Relaxed structures from a DFT study of O3 adsorbed on bare monoclinic ZrO2(-111)

They can include metastable forms and reference structures, such as a clean host or a free molecule. Learned potentials proposed many of the starting structures, and made any amorphous part.

A slab (O75Zr36), relaxed in r2SCAN+rVV10 with the first 36 atoms held:
111
Lattice="11.9703 0 0 -4.9808 11.1149 0 0 0 26" pbc="T T F"
O 8.003 3.232 5
O 2.352 6.937 5
O -3.298 10.642 5
O 10.682 0.442 5.446
O 5.032 4.147 5.446
O -0.619 7.852 5.446
O 4.436 0.532 5.537
O -1.214 4.237 5.537
O 5.106 7.942 5.537
O 8.232 0.659 5.926
Zr 9.528 2.347 5.899
O 2.582 4.364 5.926
Zr 3.877 6.052 5.899
O -3.069 8.069 5.926
Zr -1.773 9.757 5.899
O 1.8 2.027 6.142
O 8.12 5.732 6.142
O 2.47 9.437 6.142
Zr 3.832 2.599 6.155
Zr -1.819 6.304 6.155
Zr 4.501 10.009 6.155
Zr 6.307 0.128 6.431
Zr 0.589 0.353 6.428
Zr 0.657 3.833 6.431
Zr 6.909 4.058 6.428
Zr 6.976 7.538 6.431
Zr 1.258 7.763 6.428
O 5.876 2.143 6.948
O 0.226 5.848 6.948
O 6.546 9.553 6.948
O -0.562 2.257 7.149
O 5.758 5.962 7.149
O 0.108 9.667 7.149
O 8.593 3.098 7.498
O 2.943 6.803 7.498
O -2.708 10.508 7.498
O 3.782 2.982 8.138
O -1.871 6.671 8.144
O 4.457 10.412 8.121
O 6.695 0.226 8.507
O 1.047 3.924 8.516
O 7.37 7.625 8.506
O 0.244 0.316 8.726
O 6.567 4.024 8.728
O 0.913 7.716 8.743
Zr 5.538 2.074 9.046
Zr -0.108 5.778 9.051
O 4.91 7.88 9.12
Zr 6.216 9.482 9.055
O 4.248 0.48 9.171
O -1.401 4.175 9.179
Zr -0.274 2.291 9.327
Zr 6.042 6.016 9.279
Zr 0.395 9.716 9.292
Zr 8.615 3.633 9.497
Zr 2.974 7.328 9.513
Zr -2.691 11.009 9.495
O 4.101 5.44 9.639
O -1.54 9.138 9.617
Zr 8.452 0.127 9.74
O 9.764 1.732 9.678
Zr 2.803 3.85 9.759
Zr -2.853 7.558 9.77
O 1.812 1.9 10.063
O 8.092 5.619 10.079
O 2.446 9.316 10.061
O 7.305 2.011 10.287
O 1.651 5.687 10.306
O -3.979 9.388 10.264
O 5.113 10.217 10.626
O 4.569 2.944 10.666
O -1.088 6.63 10.688
O -0.158 2.992 11.334
O 6.099 6.659 11.279
O 0.475 10.301 11.302
O 8.947 3.699 11.633
O 3.268 7.371 11.647
O -2.313 11.085 11.625
O 8.158 0.112 11.865
O 0.094 0.324 11.869
O 2.47 3.745 11.878
O -3.17 7.535 11.881
Zr 1.558 1.725 12.265
Zr 7.695 2.106 12.355
Zr 7.747 5.642 12.363
Zr 2.041 5.773 12.379
Zr 2.158 9.277 12.354
Zr -3.595 9.572 12.407
Zr 4.542 3.348 12.638
O 6.563 3.946 12.559
O 0.914 7.591 12.608
Zr 5.249 10.816 12.577
Zr -1.11 7.067 12.657
Zr -1.277 3.642 12.814
Zr 5.133 7.357 12.88
O 6.479 9.107 12.93
Zr -0.456 10.976 12.932
O 5.833 1.601 12.962
O 0.153 5.225 13.021
O 9.606 1.777 13.242
O 3.932 5.409 13.238
O -1.627 9.088 13.206
O 3.389 1.771 13.305
O -2.335 5.494 13.327
O 4.022 9.201 13.311
O 6.651 6.452 13.784
O 1.076 10.084 13.8
O 0.304 2.514 13.899
O 1.383 0.015 14.028
O 0.042 0.305 14.511
O 0.085 1.591 15.01

A slab (O75Zr36), relaxed in r2SCAN+rVV10 with the first 36 atoms held:
111
Lattice="11.9703 0 0 -4.9808 11.1149 0 0 0 26" pbc="T T F"
O 8.003 3.232 5
O 2.352 6.937 5
O -3.298 10.642 5
O 10.682 0.442 5.446
O 5.032 4.147 5.446
O -0.619 7.852 5.446
O 4.436 0.532 5.537
O -1.214 4.237 5.537
O 5.106 7.942 5.537
O 8.232 0.659 5.926
Zr 9.528 2.347 5.899
O 2.582 4.364 5.926
Zr 3.877 6.052 5.899
O -3.069 8.069 5.926
Zr -1.773 9.757 5.899
O 1.8 2.027 6.142
O 8.12 5.732 6.142
O 2.47 9.437 6.142
Zr 3.832 2.599 6.155
Zr -1.819 6.304 6.155
Zr 4.501 10.009 6.155
Zr 6.307 0.128 6.431
Zr 0.589 0.353 6.428
Zr 0.657 3.833 6.431
Zr 6.909 4.058 6.428
Zr 6.976 7.538 6.431
Zr 1.258 7.763 6.428
O 5.876 2.143 6.948
O 0.226 5.848 6.948
O 6.546 9.553 6.948
O -0.562 2.257 7.149
O 5.758 5.962 7.149
O 0.108 9.667 7.149
O 8.593 3.098 7.498
O 2.943 6.803 7.498
O -2.708 10.508 7.498
O 3.779 2.957 8.137
O -1.873 6.673 8.14
O 4.445 10.376 8.133
O 6.694 0.217 8.51
O 1.046 3.922 8.508
O 7.365 7.622 8.512
O 0.241 0.305 8.738
O 6.565 4.01 8.738
O 0.911 7.715 8.739
Zr 5.544 2.066 9.049
Zr -0.113 5.777 9.05
Zr 6.213 9.481 9.059
O 4.25 0.474 9.207
O -1.406 4.181 9.172
O 4.92 7.88 9.194
Zr -0.279 2.293 9.284
Zr 6.046 5.998 9.287
Zr 0.395 9.705 9.291
Zr 8.621 3.616 9.515
Zr 2.968 7.317 9.516
Zr -2.686 11.005 9.519
O 9.749 1.727 9.625
O 4.089 5.429 9.597
O -1.553 9.132 9.61
Zr 2.804 3.842 9.744
Zr 8.456 0.122 9.758
Zr -2.854 7.545 9.766
O 1.789 1.89 10.061
O 8.104 5.603 10.075
O 2.446 9.305 10.073
O 7.301 1.979 10.3
O 1.645 5.684 10.297
O -3.996 9.39 10.292
O 4.572 2.949 10.666
O -1.091 6.636 10.679
O 5.194 10.32 10.655
O -0.215 2.895 11.283
O 6.059 6.49 11.308
O 0.425 10.226 11.312
O 8.918 3.651 11.652
O 3.255 7.344 11.65
O -2.389 11.056 11.677
O 2.472 3.759 11.848
O 8.12 0.055 11.877
O -3.193 7.481 11.871
O 0.148 0.225 12.35
Zr 1.476 1.85 12.31
Zr 7.685 2.077 12.372
Zr 7.758 5.56 12.378
Zr 2.037 5.769 12.376
Zr 2.104 9.247 12.377
Zr -3.623 9.49 12.419
Zr 4.523 3.309 12.647
O 0.895 7.571 12.646
O 6.555 3.88 12.666
Zr -1.136 7.014 12.66
Zr 5.153 10.71 12.668
O 6.419 8.949 12.81
O 5.775 1.541 12.895
Zr -1.183 3.554 12.889
O 0.136 5.226 12.95
Zr 5.128 7.259 12.902
Zr -0.51 10.96 12.916
O -1.693 9.048 13.244
O 9.565 1.692 13.261
O 3.325 1.769 13.341
O 3.908 5.368 13.268
O -2.332 5.454 13.352
O 3.971 9.135 13.367
O 0.338 2.576 13.785
O 6.664 6.391 13.803
O 1.016 10.07 13.81
O -3.699 10.612 14.527
O 6.12 10.989 14.845
O 0.337 0.127 15.172
